Relaxed structures: P42/mnm IrO2(101) on P63/mmc ZrNi3(0001)

2 cells of IrO2(101) on 2 of ZrNi3(0001), with [10-1] along [11-20]; the film is strained by +1.7% and −4.1% in the plane and +0.9% along its normal. The learned potential PET-MAD placed the film on the substrate, for up to three pairs of terminations. DFT then relaxed up to 6 Å on each side of the interface, with the rest of the substrate held and the rest of the film rigid, and the same atoms of each slab alone.

The interface (20 Ir, 36 Ni, 40 O and 12 Zr atoms), relaxed in r2SCAN+rVV10:
108
Lattice="5.2483 0 0 0 9.0903 0 0 0 38.4" pbc="T T F"
Zr 0.002 3.032 7.131
Zr 2.626 7.577 7.131
Ni 1.296 0.746 7.179
Ni 3.952 0.751 7.178
Ni 2.624 3.05 7.18
Ni 1.328 5.296 7.178
Ni 3.92 5.291 7.179
Ni 0 7.596 7.18
Ni 0.001 1.429 9.236
Ni 1.388 3.833 9.238
Ni 3.86 3.832 9.237
Ni 2.625 5.974 9.236
Ni 1.236 8.377 9.237
Ni 4.012 8.378 9.238
Zr 2.624 1.516 9.255
Zr 0 6.061 9.255
Ni 1.217 0.703 11.376
Ni 4.031 0.704 11.375
Zr 0 3.03 11.363
Ni 2.624 3.141 11.376
Ni 1.407 5.249 11.375
Ni 3.841 5.248 11.376
Zr 2.624 7.575 11.363
Ni 0 7.686 11.376
Ni 5.246 1.417 13.504
Zr 2.614 1.519 13.492
Ni 1.392 3.83 13.507
Ni 3.842 3.829 13.509
Ni 2.618 5.946 13.492
Zr 5.245 6.057 13.493
Ni 1.22 8.394 13.486
Ni 4.022 8.389 13.476
Ni 3.999 0.721 15.584
Zr 5.241 3.03 15.625
Ni 1.409 5.197 15.623
Ni 3.806 5.23 15.603
Zr 2.614 7.582 15.561
Ni 5.247 7.72 15.575
Ni 1.222 0.693 15.677
Ni 2.592 3.076 15.675
Ni 5.199 1.35 17.631
Zr 5.208 6.108 17.638
Ni 3.824 3.892 17.682
Ni 2.577 6.049 17.673
Ni 3.961 8.334 17.662
Zr 2.643 1.464 17.854
Ni 1.308 3.873 17.945
Ni 1.317 8.335 17.876
O 1.691 6.853 19.186
O 4.303 1.558 19.299
O 1.643 2.486 19.338
O 4.287 6.045 19.435
Ir 3.359 7.679 20.023
Ir 0.729 0.82 20.064
Ir 3.393 3.162 20.064
Ir 0.767 5.295 20.103
O 2.377 0.067 20.843
O 4.998 8.412 20.846
O 5.033 3.855 20.901
O 2.412 4.596 20.89
O 0.905 1.604 21.962
O 3.542 2.301 21.972
O 0.926 6.192 21.956
O 3.53 6.877 21.965
Ir 2.554 0.829 22.693
Ir 5.175 3.087 22.716
Ir 2.56 5.387 22.706
Ir 5.17 7.646 22.696
O 4.16 0.009 23.498
O 1.538 3.922 23.505
O 4.162 4.552 23.506
O 1.534 8.467 23.497
O 2.737 1.647 24.502
O 0.117 2.271 24.514
O 2.741 6.201 24.508
O 0.114 6.823 24.505
Ir 4.345 0.827 25.303
Ir 1.721 3.101 25.303
Ir 4.345 5.372 25.303
Ir 1.721 7.646 25.303
O 3.29 3.96 26.118
O 0.672 4.508 26.119
O 3.29 8.505 26.118
O 0.672 9.054 26.119
O 4.537 1.655 27.105
O 1.913 2.271 27.107
O 4.537 6.2 27.105
O 1.913 6.816 27.107
Ir 0.897 0.842 27.919
Ir 3.522 3.083 27.918
Ir 0.897 5.387 27.919
Ir 3.522 7.628 27.918
O 2.534 0.032 28.664
O 5.16 3.89 28.662
O 2.534 4.577 28.664
O 5.16 8.435 28.662
O 1.139 1.663 29.725
O 3.764 2.261 29.726
O 1.139 6.208 29.725
O 3.764 6.806 29.726
Ir 2.782 0.719 30.488
Ir 0.156 3.206 30.488
Ir 2.782 5.264 30.488
Ir 0.156 7.751 30.488
O 4.33 0.011 31.288
O 1.705 3.921 31.287
O 4.33 4.557 31.288
O 1.705 8.466 31.287

The strained slab of P42/mnm IrO2(101) alone (20 Ir and 40 O atoms), relaxed in r2SCAN+rVV10:
60
Lattice="5.2483 0 0 0 9.0903 0 0 0 25.6" pbc="T T F"
O 4.391 1.68 6.854
O 1.767 2.272 6.855
O 4.391 6.225 6.854
O 1.767 6.817 6.854
Ir 0.667 0.932 7.623
Ir 3.291 3.019 7.624
Ir 0.667 5.478 7.623
Ir 3.291 7.564 7.624
O 4.921 3.959 8.381
O 2.296 4.538 8.38
O 4.921 8.504 8.381
O 2.296 9.083 8.38
O 0.924 1.644 9.437
O 3.547 2.307 9.438
O 0.924 6.189 9.437
O 3.547 6.852 9.438
Ir 2.539 0.82 10.187
Ir 5.164 3.131 10.187
Ir 2.539 5.365 10.187
Ir 5.164 7.676 10.187
O 4.14 0.008 11.006
O 1.516 3.942 11.007
O 4.14 4.553 11.006
O 1.516 8.487 11.007
O 2.742 1.676 11.993
O 0.118 2.274 11.993
O 2.742 6.221 11.993
O 0.118 6.819 11.993
Ir 4.336 0.838 12.796
Ir 1.712 3.112 12.797
Ir 4.336 5.383 12.796
Ir 1.712 7.657 12.797
O 3.281 3.97 13.611
O 0.663 4.519 13.613
O 3.281 8.516 13.611
O 0.663 9.064 13.613
O 4.528 1.666 14.598
O 1.904 2.281 14.6
O 4.528 6.211 14.598
O 1.904 6.826 14.6
Ir 0.889 0.853 15.412
Ir 3.514 3.094 15.412
Ir 0.889 5.398 15.412
Ir 3.514 7.639 15.412
O 2.526 0.043 16.158
O 5.151 3.901 16.156
O 2.526 4.588 16.158
O 5.151 8.446 16.156
O 1.13 1.674 17.218
O 3.755 2.272 17.219
O 1.13 6.219 17.218
O 3.755 6.817 17.219
Ir 2.774 0.73 17.981
Ir 0.148 3.216 17.982
Ir 2.774 5.275 17.981
Ir 0.148 7.762 17.982
O 4.322 0.022 18.782
O 1.696 3.932 18.78
O 4.322 4.567 18.782
O 1.696 8.477 18.78
